Crystal record: NaPtTl2F6 (I4/mmm)

This crystal was modelled from NaPdTl2F6 (I4/mmm; itself a constructed crystal) by replacing Pd by Pt.

How was it computed?
We optimised the atoms and lattice with plane-wave r2SCAN in VASP, keeping the symmetry. For comparison we relaxed it with PBEsol (GPAW) and SOGGA (VASP).

Computing times, on virtual CPUs of a shared Intel Xeon server
Method | k-points | One run
r2SCAN (VASP) | 7×7×7 | not given
r2SCAN (GPAW) | 7×7×7 | 4.4 min on 8 CPUs
PBEsol (GPAW) | 7×7×7 | 2.2 min on 6 CPUs
SOGGA (VASP) | 7×7×7 | not given
rSCAN (VASP) | 7×7×7 | not given
One run is the wall time to compute the 10-atom cell from scratch, at fixed geometry with those k-points, plus any analysis of its bands, orbitals and charges, which differs between methods.

SOGGA is a GGA for solids, which keeps the gradient expansion to second order. The density of states is a broadened average over interpolated bands, and can be 20% or more from the value at the Fermi level itself.

Where are the atoms?
The crystal is tetragonal (I4/mmm). Its primitive cell in extended XYZ format, in Å:
10
Lattice="-2.9722 2.9722 4.4896 2.9722 -2.9722 4.4896 2.9722 2.9722 -4.4896" pbc="T T T"
F 0 0 2.23
F 0 0 6.749
F 1.566 1.566 0
F 1.406 1.406 4.49
F 1.406 -1.406 4.49
F -1.406 1.406 4.49
Na 0 0 0
Pt 0 0 4.49
Tl 0 2.972 2.245
Tl 2.972 0 2.245

What does the calculation predict?
Method | Formation energy (eV/atom) | Volume per atom (Å³) | Density of states at E_F (states/eV per atom)
r2SCAN | −1.945 | 15.86 | 0.51
PBEsol | −1.690 | 15.86 | 0.49
SOGGA | −1.667 | 15.78 | 0.49

It has no band gap in r2SCAN, and the states at the Fermi level are mainly Pt d and F p. The hybrid HSE06 in the program VASP has no result, as it failed a test of convergence.

What is known of its stability?
The machine-learned potential SevenNet-0 relaxes the crystal into a higher symmetry, or very nearly so.